Relaxed surfaces of MgCs2Lu4Te8 (Pmma)

Miller indices refer to the conventional cell with roughly a = 31.6 Å, b = 4.3 Å, c = 7.5 Å. A slab's termination, or an adsorbate's site, needn't be the most stable one. Unless it was free, the lattice is the bulk crystal's, which may come from another functional.

A (100) slab (8 Cs, 16 Lu, 4 Mg and 32 Te atoms), relaxed in r2SCAN+rVV10:
60
Lattice="7.4797 0 0 0 8.6679 0 0 0 47.9408" pbc="T T F"
Mg 7.381 0 9.092
Te 2.448 0 9.857
Te 6.082 2.201 9.854
Te 2.399 4.334 9.899
Te 6.082 6.467 9.854
Lu 1.168 2.242 11.589
Lu 4.792 4.334 11.615
Lu 1.168 6.426 11.589
Lu 4.895 0 11.662
Te 7.404 0 13.282
Te 3.633 2.156 13.331
Te 7.327 4.334 13.305
Te 3.633 6.512 13.331
Cs 2.376 0 16.108
Cs 6.143 2.153 16.067
Cs 2.373 4.334 16.099
Cs 6.143 6.515 16.067
Te 7.333 4.334 18.844
Te 7.333 0 18.853
Te 3.669 2.168 18.87
Te 3.669 6.5 18.87
Lu 1.154 2.169 20.526
Lu 1.154 6.499 20.526
Lu 4.857 0 20.589
Lu 4.86 4.334 20.586
Te 2.355 0 22.249
Te 2.357 4.334 22.248
Te 6.17 2.168 22.308
Te 6.17 6.5 22.308
Mg 7.476 0 23.963
Mg 0.004 4.334 23.978
Te 1.31 2.166 25.632
Te 1.31 6.502 25.632
Te 5.123 0 25.692
Te 5.125 4.334 25.692
Lu 2.619 0 27.355
Lu 6.325 2.165 27.415
Lu 2.622 4.334 27.352
Lu 6.325 6.503 27.415
Te 0.147 0 29.097
Te 3.811 2.166 29.071
Te 0.146 4.334 29.088
Te 3.811 6.502 29.071
Cs 5.106 0 31.842
Cs 5.104 4.334 31.833
Cs 1.336 2.181 31.873
Cs 1.336 6.487 31.873
Te 0.153 0 34.636
Te 3.846 2.178 34.61
Te 3.846 6.49 34.61
Te 0.076 4.334 34.659
Lu 2.688 0 36.326
Lu 2.584 4.334 36.279
Lu 6.312 2.092 36.352
Lu 6.312 6.576 36.352
Te 5.081 0 38.042
Te 1.397 2.133 38.087
Te 5.032 4.334 38.084
Te 1.397 6.535 38.087
Mg 0.099 4.334 38.849

A (100) slab (8 Cs, 16 Lu, 4 Mg and 32 Te atoms), relaxed in r2SCAN+rVV10:
60
Lattice="7.4797 0 0 0 8.6679 0 0 0 47.9408" pbc="T T F"
Cs 5.111 0.277 8.546
Cs 1.363 6.231 8.497
Te 0.19 0 10.923
Te 3.758 2.238 10.999
Te 0.104 4.25 10.968
Te 3.856 6.5 10.956
Lu 6.286 2.155 12.647
Lu 6.359 6.472 12.617
Lu 2.649 0.019 12.686
Lu 2.587 4.349 12.71
Te 1.294 2.159 14.417
Te 5.114 4.338 14.36
Te 1.319 6.521 14.418
Te 5.132 8.631 14.352
Mg 0.005 0.011 16.086
Mg 7.476 4.336 16.073
Te 6.166 2.168 17.744
Te 6.17 6.503 17.745
Te 2.36 0.001 17.806
Te 2.355 4.335 17.8
Lu 4.86 0.001 19.47
Lu 1.153 2.169 19.523
Lu 4.858 4.336 19.467
Lu 1.154 6.502 19.524
Te 7.339 0.001 21.206
Te 3.663 2.169 21.185
Te 7.337 4.335 21.205
Te 3.664 6.502 21.185
Cs 2.385 0.001 23.972
Cs 6.133 2.168 23.967
Cs 2.385 4.335 23.969
Cs 6.133 6.502 23.973
Te 7.337 0.001 26.736
Te 7.339 4.335 26.735
Te 3.664 2.168 26.756
Te 3.663 6.503 26.756
Lu 1.154 2.168 28.417
Lu 1.153 6.503 28.417
Lu 4.858 0.002 28.474
Lu 4.86 4.335 28.47
Te 2.355 0.001 30.141
Te 2.36 4.335 30.135
Te 6.17 2.169 30.196
Te 6.166 6.502 30.197
Mg 7.476 0.002 31.868
Mg 0.005 4.345 31.855
Te 1.319 2.187 33.523
Te 1.294 6.493 33.524
Te 5.114 0.005 33.581
Te 5.132 4.297 33.589
Lu 2.587 0.015 35.231
Lu 6.359 2.139 35.324
Lu 2.649 4.353 35.255
Lu 6.286 6.489 35.294
Te 3.758 6.572 36.941
Te 3.856 2.166 36.985
Te 0.19 4.334 37.018
Te 0.104 8.584 36.973
Cs 1.363 1.897 39.444
Cs 5.111 4.611 39.395

A (001) slab (8 Cs, 16 Lu, 4 Mg and 32 Te atoms), relaxed in r2SCAN+rVV10 with the first 36 atoms held:
60
Lattice="4.3339 0 0 0 31.5608 0 0 0 34.0472" pbc="T T F"
Te 0 20.906 13.145
Te 0 26.435 13.145
Mg 0 0 13.284
Mg 0 15.78 13.284
Te 0 5.126 13.423
Te 0 10.655 13.423
Lu 2.167 19.225 14.439
Lu 2.167 28.117 14.439
Te 2.167 1.665 14.597
Cs 2.167 7.89 14.629
Te 2.167 14.115 14.597
Te 0 17.504 15.642
Te 0 29.838 15.642
Cs 0 23.671 15.67
Lu 0 3.39 15.904
Lu 0 12.39 15.904
Te 2.167 20.887 16.95
Te 2.167 26.455 16.95
Te 2.167 5.106 17.097
Te 2.167 10.674 17.097
Lu 0 19.171 18.144
Lu 0 28.171 18.144
Te 0 1.723 18.405
Cs 0 7.89 18.377
Te 0 14.057 18.405
Cs 2.167 23.671 19.418
Te 2.167 17.445 19.45
Te 2.167 29.896 19.45
Lu 2.167 3.444 19.608
Lu 2.167 12.336 19.608
Te 0 20.906 20.624
Te 0 26.435 20.624
Mg 0 0 20.763
Mg 0 15.78 20.763
Te 0 5.126 20.903
Te 0 10.655 20.903
Cs 0 23.671 7.863
Te 2.167 20.763 9.231
Te 2.167 26.578 9.231
Lu 0 19.38 10.723
Lu 0 27.961 10.723
Te 0 1.763 10.984
Te 0 14.017 10.984
Cs 2.167 23.671 11.747
Te 2.167 17.529 11.88
Te 2.167 29.812 11.88
Lu 2.167 3.32 12.249
Lu 2.167 12.46 12.249
Lu 2.167 19.101 21.798
Lu 2.167 28.24 21.798
Te 2.167 1.749 22.167
Te 2.167 14.032 22.167
Cs 2.167 7.89 22.3
Te 0 17.544 23.063
Te 0 29.797 23.063
Lu 0 3.6 23.324
Lu 0 12.181 23.324
Te 2.167 4.983 24.816
Te 2.167 10.798 24.816
Cs 0 7.89 26.184

A (100) slab (16 Cs, 32 Lu, 8 Mg and 64 Te atoms), relaxed in r2SCAN+rVV10 with the first 62 atoms held:
120
Lattice="7.4797 0 0 0 8.6679 0 0 0 79.5017" pbc="T T F"
Mg 0 0 23.97
Mg 0 4.334 23.97
Te 1.313 2.167 25.635
Te 1.313 6.501 25.635
Te 5.122 0 25.694
Te 5.122 4.334 25.694
Lu 2.62 0 27.361
Lu 6.325 2.167 27.415
Lu 2.62 4.334 27.361
Lu 6.325 6.501 27.415
Te 0.139 0 29.096
Te 3.814 2.167 29.077
Te 0.139 4.334 29.096
Te 3.814 6.501 29.077
Cs 5.094 0 31.861
Cs 1.346 2.167 31.861
Cs 5.094 4.334 31.861
Cs 1.346 6.501 31.861
Te 0.139 0 34.625
Te 3.814 2.167 34.645
Te 0.139 4.334 34.625
Te 3.814 6.501 34.645
Lu 6.325 2.167 36.307
Lu 6.325 6.501 36.307
Lu 2.62 0 36.361
Lu 2.62 4.334 36.361
Te 5.122 0 38.028
Te 5.122 4.334 38.028
Te 1.313 2.167 38.086
Te 1.313 6.501 38.086
Mg 0 0 39.751
Mg 0 4.334 39.751
Te 6.167 2.167 41.416
Te 6.167 6.501 41.416
Te 2.358 0 41.474
Te 2.358 4.334 41.474
Lu 4.86 0 43.141
Lu 4.86 4.334 43.141
Lu 1.155 2.167 43.195
Lu 1.155 6.501 43.195
Te 7.341 0 44.877
Te 3.666 2.167 44.857
Te 7.341 4.334 44.877
Te 3.666 6.501 44.857
Cs 2.386 0 47.641
Cs 6.134 2.167 47.641
Cs 2.386 4.334 47.641
Cs 6.134 6.501 47.641
Te 7.341 0 50.405
Te 3.666 2.167 50.425
Te 7.341 4.334 50.405
Te 3.666 6.501 50.425
Lu 4.86 0 52.141
Lu 1.155 2.167 52.087
Lu 4.86 4.334 52.141
Lu 1.155 6.501 52.087
Te 2.358 0 53.808
Te 2.358 4.334 53.808
Te 6.167 2.167 53.866
Te 6.167 6.501 53.866
Mg 0 0 55.531
Mg 0 4.334 55.531
Mg 7.381 0 9.092
Te 2.448 0 9.857
Te 6.082 2.201 9.854
Te 2.399 4.334 9.899
Te 6.082 6.467 9.854
Lu 1.168 2.242 11.589
Lu 4.792 4.334 11.615
Lu 1.168 6.426 11.589
Lu 4.895 0 11.662
Te 7.404 0 13.282
Te 3.633 2.156 13.331
Te 7.327 4.334 13.305
Te 3.633 6.512 13.331
Cs 2.376 0 16.108
Cs 6.143 2.153 16.067
Cs 2.373 4.334 16.099
Cs 6.143 6.515 16.067
Te 7.333 4.334 18.844
Te 7.333 0 18.853
Te 3.669 2.168 18.87
Te 3.669 6.5 18.87
Lu 1.154 2.169 20.526
Lu 1.154 6.499 20.526
Lu 4.857 0 20.589
Lu 4.86 4.334 20.586
Te 2.355 0 22.249
Te 2.357 4.334 22.248
Te 6.17 2.168 22.308
Te 6.17 6.5 22.308
Te 1.31 2.166 57.193
Te 1.31 6.502 57.193
Te 5.123 0 57.253
Te 5.125 4.334 57.253
Lu 2.619 0 58.916
Lu 2.622 4.334 58.913
Lu 6.325 2.165 58.976
Lu 6.325 6.503 58.976
Te 3.811 2.166 60.632
Te 0.146 4.334 60.649
Te 3.811 6.502 60.632
Te 0.147 0 60.657
Cs 5.106 0 63.403
Cs 1.336 2.181 63.434
Cs 5.104 4.334 63.394
Cs 1.336 6.487 63.434
Te 0.153 0 66.197
Te 3.846 2.178 66.17
Te 0.076 4.334 66.219
Te 3.846 6.49 66.17
Lu 2.584 4.334 67.84
Lu 2.688 0 67.887
Lu 6.312 2.092 67.913
Lu 6.312 6.576 67.913
Te 5.081 0 69.603
Te 1.397 2.133 69.647
Te 5.032 4.334 69.645
Te 1.397 6.535 69.647
Mg 0.099 4.334 70.41
